Relaxed point defects in TaCoSi (Pnma)

Each is one defect in a periodic cell, named by the atoms that it adds and removes. Nearby atoms may have rearranged, and its site needn't be the most stable one. Unless it was free, the lattice is the bulk crystal's, which may come from another functional.

One Ta vacancy (Co16Si16Ta15), relaxed in r2SCAN:
47
Lattice="-6.1792 0 6.9725 -6.1792 0 -6.9725 6.1792 -7.2608 0" pbc="T T T"
Si -1.384 -6.353 -6.148
Ta -3.237 -4.544 -5.775
Ta -6.284 -0.962 -4.771
Si -4.453 -2.756 -4.323
Si 1.646 -6.353 -4.152
Co -2.176 -6.353 -3.934
Co -2.208 -2.751 -3.947
Co -3.945 -0.951 -3.076
Co -3.929 -4.547 -3.044
Si -1.705 -0.915 -2.694
Si -1.6 -4.607 -2.638
Si -7.779 -0.838 -2.638
Ta -6.057 -2.746 -2.252
Ta 0.122 -2.7 -2.252
Ta -2.978 -6.353 -1.261
Ta 3.216 -6.353 -1.282
Ta -2.991 -2.729 -1.285
Si 1.306 -4.624 -0.938
Si -4.874 -0.822 -0.938
Si -4.798 -4.546 -0.807
Co -7.058 -4.542 -0.451
Co -0.879 -0.904 -0.451
Co -0.892 -4.496 -0.446
Co -7.071 -0.95 -0.446
Co -5.298 -2.703 0.414
Co 0.881 -2.742 0.414
Co -5.312 -6.353 0.483
Co 0.914 -6.353 0.455
Si -1.344 -6.353 0.765
Si -7.582 -2.715 0.803
Si -1.402 -2.73 0.803
Ta -3.237 -0.901 1.197
Ta -3.207 -4.585 1.267
Ta -9.386 -0.861 1.267
Ta -6.284 -4.484 2.202
Ta -0.112 -4.548 2.22
Ta -6.291 -0.898 2.22
Si -4.453 -2.689 2.649
Si 1.731 -6.353 2.666
Co -2.232 -6.353 3.017
Co -2.208 -2.695 3.025
Co -3.945 -4.495 3.897
Co -3.929 -0.899 3.929
Si -1.705 -4.53 4.278
Ta 0.122 -6.353 4.731
Ta -2.991 -2.716 5.688
Si -4.798 -0.9 6.166

One Co vacancy (Co15Si16Ta16), relaxed in r2SCAN:
47
Lattice="-6.1792 0 6.9725 -6.1792 0 -6.9725 6.1792 -7.2608 0" pbc="T T T"
Si -1.286 -6.353 -6.219
Ta -3.192 -4.561 -5.721
Ta -6.284 -0.883 -4.764
Si -4.476 -2.737 -4.298
Co -2.225 -6.353 -3.936
Co -2.209 -2.733 -3.936
Co -3.953 -4.54 -3.033
Co -3.962 -0.916 -3.038
Si -1.681 -4.544 -2.682
Si -7.86 -0.902 -2.682
Si -1.716 -0.918 -2.675
Ta 0.142 -6.353 -2.241
Ta -6.052 -2.756 -2.22
Ta 0.127 -2.69 -2.22
Ta -2.995 -6.353 -1.266
Ta -2.997 -2.762 -1.27
Ta 3.213 -6.353 -1.25
Si 1.387 -4.526 -0.811
Si -4.793 -0.92 -0.811
Si -4.845 -4.646 -0.723
Si -11.024 -0.8 -0.723
Co -7.097 -4.495 -0.466
Co -0.865 -4.542 -0.454
Co -0.918 -0.95 -0.466
Co -7.044 -0.904 -0.454
Co 0.871 -6.353 0.445
Co -5.311 -2.755 0.451
Co 0.868 -2.691 0.451
Si -1.4 -6.353 0.803
Si -7.57 -2.712 0.812
Si -1.391 -2.734 0.812
Ta -3.189 -4.514 1.286
Ta -9.368 -0.931 1.286
Ta -3.192 -0.885 1.251
Ta -6.284 -4.563 2.208
Ta -0.118 -4.548 2.232
Ta -6.297 -0.897 2.232
Si -4.461 -6.353 2.641
Si 1.708 -6.353 2.674
Si -4.476 -2.708 2.675
Co -2.211 -6.353 3.047
Co -2.209 -2.712 3.036
Co -3.962 -4.529 3.934
Co -3.953 -0.906 3.94
Si -1.716 -4.528 4.298
Ta 0.119 -6.353 4.726
Ta -2.997 -2.684 5.703

One Si vacancy (Co16Si15Ta16), relaxed in r2SCAN:
47
Lattice="-6.1792 0 6.9725 -6.1792 0 -6.9725 6.1792 -7.2608 0" pbc="T T T"
Si -1.386 -6.353 -6.16
Ta -3.196 -4.519 -5.717
Ta -6.304 -0.917 -4.737
Si -4.527 -2.75 -4.305
Co -2.222 -6.353 -3.907
Co -2.245 -2.719 -3.937
Co -3.982 -4.541 -3.036
Co -3.978 -0.919 -3.023
Si -1.726 -4.536 -2.679
Si -7.905 -0.909 -2.679
Si -1.709 -0.902 -2.69
Ta 0.123 -6.353 -2.22
Ta -6.083 -2.713 -2.209
Ta 0.097 -2.732 -2.209
Ta 3.188 -6.353 -1.256
Ta -2.981 -2.706 -1.256
Ta -2.848 -6.353 -1.146
Si -4.77 -4.554 -0.804
Si 1.359 -4.539 -0.793
Si -4.82 -0.907 -0.793
Co -0.932 -4.645 -0.434
Co -7.044 -4.532 -0.447
Co -0.865 -0.914 -0.447
Co -7.111 -0.801 -0.434
Co -5.297 -6.353 0.455
Co 0.855 -6.353 0.468
Co -5.295 -2.742 0.455
Co 0.884 -2.704 0.455
Si -1.363 -2.756 0.796
Si -7.542 -2.69 0.796
Ta -3.167 -4.555 1.303
Ta -9.346 -0.89 1.303
Ta -3.196 -0.926 1.255
Ta -0.179 -4.701 2.146
Ta -6.358 -0.744 2.146
Ta -6.304 -4.529 2.236
Si -4.489 -6.353 2.673
Si 1.732 -6.353 2.675
Si -4.527 -2.696 2.667
Co -2.255 -6.353 3.035
Co -2.245 -2.727 3.036
Co -3.978 -4.527 3.95
Co -3.982 -0.905 3.937
Si -1.709 -4.544 4.283
Ta 0.117 -6.353 4.737
Ta -2.981 -2.74 5.716
Si -4.77 -0.891 6.169
